Relaxed point defects in SrHfS3 (Pnma)

Each is one defect in a periodic cell, named by the atoms that it adds and removes. Nearby atoms may have rearranged, and its site needn't be the most stable one. Unless it was free, the lattice is the bulk crystal's, which may come from another functional.

Sc in place of one Hf atom (Hf11S36ScSr12, charge +1), relaxed in r2SCAN:
60
Lattice="-7.0862 0 6.7413 0 -9.7462 6.7413 7.0862 9.7462 6.7413" pbc="T T T"
Sc -0.18 -0.273 3.323
S 0.26 -2.551 4.068
S 1.573 1.339 4.155
S 2.164 4.561 4.686
S -1.397 -5.421 5.413
S -1.454 0.388 5.454
S -3.414 -2.502 6.201
Sr 0.57 -7.368 6.609
Sr 0.399 2.476 6.673
Hf -3.541 -0.017 6.804
Hf 3.556 4.899 6.757
Sr -0.541 -2.449 6.893
S 3.354 2.406 7.267
S -3.625 2.453 7.361
S -5.678 -0.522 8.022
S 1.396 -0.423 7.969
S 1.408 -4.406 8.056
S 1.413 5.326 8.07
S -2.044 -4.655 8.781
S -2.135 -0.483 8.829
S 4.949 5.292 8.824
S 4.852 9.261 8.757
S -0.089 2.464 9.55
S 0.21 -7.379 9.686
Sr -4.024 -2.61 9.799
Sr 2.977 -2.462 10.002
Sr 3.022 7.277 10.001
Hf 0.003 0.058 10.069
Hf 0.011 4.931 10.128
Hf 0.025 -4.746 10.181
Sr 4.091 2.42 10.233
Sr -2.935 2.614 10.243
Sr -2.917 -7.387 10.302
S 0.088 -2.379 10.72
S 0.14 7.318 10.753
S -4.92 -9.293 11.429
S -4.904 -5.414 11.401
S 2.107 0.447 11.397
S 2.161 4.392 11.397
S -1.517 0.483 12.125
S 5.674 0.455 12.15
S -1.405 -5.265 12.176
S -1.391 4.438 12.19
S -3.472 -2.364 12.786
S 3.674 -2.442 12.864
Sr 0.525 2.415 13.302
Hf 3.551 4.802 13.426
Hf -3.588 -4.842 13.466
Hf 3.516 -0.012 13.465
Sr -0.537 -2.489 13.623
Sr -0.529 7.278 13.635
Hf -3.379 -0.027 13.715
S 3.393 2.394 14.125
S 1.363 -0.499 14.771
S 1.41 5.253 14.773
S -2.136 -4.39 15.531
S -2.123 -0.525 15.622
S -0.12 2.391 16.196
Hf 0.11 0.026 16.905
Hf 0.026 4.817 16.851

Sc in place of one Hf atom (Hf11S36ScSr12, charge +3), relaxed in r2SCAN:
60
Lattice="-7.0862 0 6.7413 0 -9.7462 6.7413 7.0862 9.7462 6.7413" pbc="T T T"
S 1.507 1.201 3.098
Sc -0.448 -0.379 3.439
S 0.3 -2.517 4.16
S 2.105 4.262 4.68
S -1.46 -5.252 5.395
S -1.309 0.574 5.507
Sr 0.571 -7.198 6.331
S -3.524 -2.39 6.363
Hf -3.343 0.08 6.743
Hf 3.542 4.874 6.74
Sr 0.469 2.605 6.797
Sr -0.543 -2.511 6.993
S 3.395 2.39 7.292
S -3.641 2.475 7.34
S 1.41 -0.427 7.97
S 1.447 -4.432 8.069
S 1.422 5.313 8.081
S -5.542 -0.255 8.363
S -2.047 -4.676 8.781
S 4.943 5.287 8.791
S 4.769 9.121 8.767
S -2.113 -0.432 8.857
S -0.116 -7.35 9.272
S -0.009 2.453 9.627
Sr -3.916 -2.664 9.922
Sr 2.999 -2.498 9.932
Hf 0.044 0.024 10.094
Sr 2.998 7.181 10.103
Hf 0.041 -4.802 10.168
Sr -2.836 2.581 10.227
Hf 0.023 4.913 10.15
Sr -3.061 -7.331 10.278
Sr 4.09 2.43 10.277
S 0.111 -2.435 10.697
S 0.13 7.308 10.771
S -4.889 -5.296 11.385
S 2.124 0.42 11.411
S 2.158 4.42 11.437
S -4.9 -9.358 11.526
S -1.404 -5.32 12.136
S -1.497 0.452 12.142
S 5.696 0.42 12.245
S -1.401 4.447 12.196
S 3.575 -2.486 12.817
S -3.42 -2.359 12.855
Sr 0.479 2.408 13.379
Hf -3.539 -4.815 13.466
Hf 3.465 -0.037 13.452
Hf 3.528 4.802 13.471
Sr -0.48 -2.47 13.625
Sr -0.629 7.255 13.591
Hf -3.346 -0.024 13.765
S 3.382 2.395 14.101
S 1.362 -0.455 14.826
S 1.378 5.341 14.786
S -2.093 -4.431 15.525
S -2.097 -0.502 15.682
S -0.06 2.419 16.357
Hf 0.001 4.878 16.819
Hf 0.104 -0.004 16.958

Sc in place of one Hf atom (Hf11S36ScSr12, charge +2, atomic moments summing to 0.6 μB), relaxed in r2SCAN:
60
Lattice="-7.0862 0 6.7413 0 -9.7462 6.7413 7.0862 9.7462 6.7413" pbc="T T T"
Sc -0.314 -0.32 3.386
S 1.53 1.363 3.741
S 0.251 -2.55 4.104
S 2.128 4.444 4.687
S -1.432 -5.364 5.403
S -1.409 0.448 5.487
S -3.479 -2.469 6.253
Sr 0.562 -7.291 6.496
Sr 0.457 2.495 6.666
Hf 3.559 4.891 6.744
Hf -3.471 0.015 6.814
Sr -0.556 -2.478 6.931
S 3.376 2.385 7.238
S -3.642 2.454 7.363
S 1.407 -0.433 7.953
S 1.421 -4.413 8.064
S 1.425 5.313 8.073
S -5.595 -0.473 8.197
S -2.056 -4.66 8.78
S -2.119 -0.49 8.844
S 4.949 5.275 8.808
S 4.814 9.191 8.762
S 0.032 -7.351 9.514
S -0.052 2.449 9.527
Sr -3.999 -2.651 9.852
Sr 2.984 -2.483 9.964
Sr 3.009 7.224 10.031
Hf 0.029 0.05 10.069
Hf 0.015 4.908 10.125
Hf 0.002 -4.746 10.177
Sr 4.088 2.415 10.228
Sr -2.868 2.629 10.238
Sr -3.001 -7.379 10.312
S 0.106 -2.395 10.721
S 0.131 7.298 10.759
S -4.909 -5.374 11.404
S 2.115 0.439 11.404
S 2.152 4.384 11.408
S -4.932 -9.343 11.501
S -1.506 0.47 12.114
S -1.405 -5.301 12.167
S 5.68 0.439 12.19
S -1.383 4.434 12.191
S 3.649 -2.465 12.833
S -3.444 -2.372 12.807
Sr 0.505 2.401 13.339
Hf 3.532 4.79 13.438
Hf -3.577 -4.834 13.473
Hf 3.497 -0.024 13.454
Sr -0.512 -2.497 13.627
Sr -0.552 7.285 13.627
Hf -3.355 -0.041 13.727
S 3.388 2.385 14.129
S 1.366 -0.496 14.797
S 1.388 5.273 14.776
S -2.125 -4.402 15.525
S -2.11 -0.523 15.646
S -0.091 2.387 16.263
Hf 0.013 4.827 16.838
Hf 0.107 -0.002 16.925

Sc in place of one Hf atom (Hf23S72ScSr24, charge -1), relaxed in r2SCAN:
120
Lattice="7.0862 -9.7462 -6.7413 -7.0862 -9.7462 -6.7413 0 9.7462 -13.4827" pbc="T T T"
S -0.117 -7.279 -24.219
Sc -0.001 -9.745 -23.595
Hf -0.004 -4.898 -23.602
S 0.116 -12.211 -22.971
S 2.14 -5.325 -22.281
S -1.424 -9.288 -21.506
S -1.408 -5.332 -21.529
S -3.409 -2.44 -20.865
S 3.667 -2.438 -20.86
Sr 0.545 -7.327 -20.411
Hf -3.543 -4.872 -20.224
Hf 3.543 -4.872 -20.224
Hf -3.574 -0.012 -20.212
Hf 3.55 -0.009 -20.199
Sr -0.545 -12.167 -20.093
Sr -0.538 -2.439 -20.082
S -3.678 -7.304 -19.584
S 3.419 -7.307 -19.589
S 1.41 -10.213 -18.908
S 1.409 -4.407 -18.911
S -5.663 -0.457 -18.942
S 1.395 -0.459 -18.916
S -2.143 -10.213 -18.151
S -2.149 -4.395 -18.159
S 4.945 -4.419 -18.167
S -2.129 -0.464 -18.171
S 4.918 -0.458 -18.18
S -0.123 -7.31 -17.5
S -0.13 2.44 -17.482
Sr -4.112 -2.398 -17.007
Sr 3.014 -2.424 -17.008
Hf 0 -14.619 -16.854
Hf -0.002 -9.747 -16.862
Hf -0.007 -4.873 -16.863
Hf -0.001 0.001 -16.854
Hf 0.006 4.875 -16.844
Sr -2.997 -7.317 -16.697
Sr 4.086 -7.312 -16.7
Sr -3.014 2.426 -16.699
Sr 4.111 2.401 -16.699
S 0.124 -12.184 -16.221
S 0.128 -2.438 -16.226
S 2.134 -9.282 -15.542
S -4.944 -5.348 -15.539
S 2.131 -5.337 -15.544
S -4.917 0.458 -15.528
S 2.128 0.465 -15.537
S 2.148 4.397 -15.548
S -1.4 -15.085 -14.789
S -1.404 -9.283 -14.795
S -1.41 -5.336 -14.798
S 5.672 -5.345 -14.794
S -1.395 0.461 -14.792
S -1.409 4.408 -14.796
S -3.412 -2.44 -14.11
S 3.651 -2.439 -14.104
Sr 0.543 -17.07 -13.613
Sr 0.542 -7.308 -13.637
Sr 0.537 2.441 -13.625
Hf -3.544 -9.746 -13.483
Hf 3.542 -9.745 -13.483
Hf -3.548 -4.871 -13.487
Hf 3.544 -4.872 -13.489
Hf -3.55 0.01 -13.509
Hf 3.572 0.014 -13.496
Sr -0.545 -12.179 -13.323
Sr -0.532 -2.426 -13.322
Sr -0.545 7.328 -13.297
S -3.665 -7.311 -12.85
S 3.419 -7.311 -12.85
S 1.413 -14.145 -12.172
S 1.406 -10.204 -12.171
S -5.687 -4.406 -12.177
S 1.403 -4.416 -12.173
S 1.414 -0.455 -12.166
S 1.408 5.334 -12.178
S -2.143 -14.143 -11.427
S -2.135 -10.204 -11.427
S 4.951 -10.209 -11.424
S -2.135 -4.414 -11.427
S 4.954 -4.409 -11.429
S -2.139 -0.461 -11.425
S -0.12 -7.308 -10.739
S -0.121 2.439 -10.731
Sr -4.09 -12.174 -10.269
Sr 2.999 -12.18 -10.267
Sr -4.085 -2.438 -10.273
Sr 2.994 -2.441 -10.272
Hf 0.004 -9.751 -10.095
Hf 0 -4.872 -10.112
Hf -0.006 0.006 -10.13
Hf 0.004 4.9 -10.105
Sr -2.995 -7.304 -9.953
Sr 4.084 -7.307 -9.953
S 0.121 -12.184 -9.492
S 0.119 -2.437 -9.486
S -4.945 -9.278 -8.816
S 2.138 -9.284 -8.8
S -4.955 -5.336 -8.795
S 2.134 -5.331 -8.798
S 2.134 0.458 -8.799
S -1.416 -9.289 -8.059
S 5.675 -9.277 -8.059
S -1.404 -5.329 -8.052
S -1.408 0.459 -8.054
S -3.42 -2.434 -7.375
S 3.664 -2.434 -7.375
Sr 0.532 -7.319 -6.903
Sr 0.544 2.434 -6.902
Hf -3.545 -4.873 -6.736
Hf 3.547 -4.874 -6.738
Sr -0.543 -2.437 -6.588
S -3.653 -7.305 -6.12
S 3.412 -7.305 -6.114
S 1.409 -4.409 -5.427
S 1.403 -0.462 -5.43
S -2.131 -4.408 -4.681
S -0.125 2.439 -4.005
Hf 0.001 0.002 -3.364
S 0.121 -2.434 -2.726
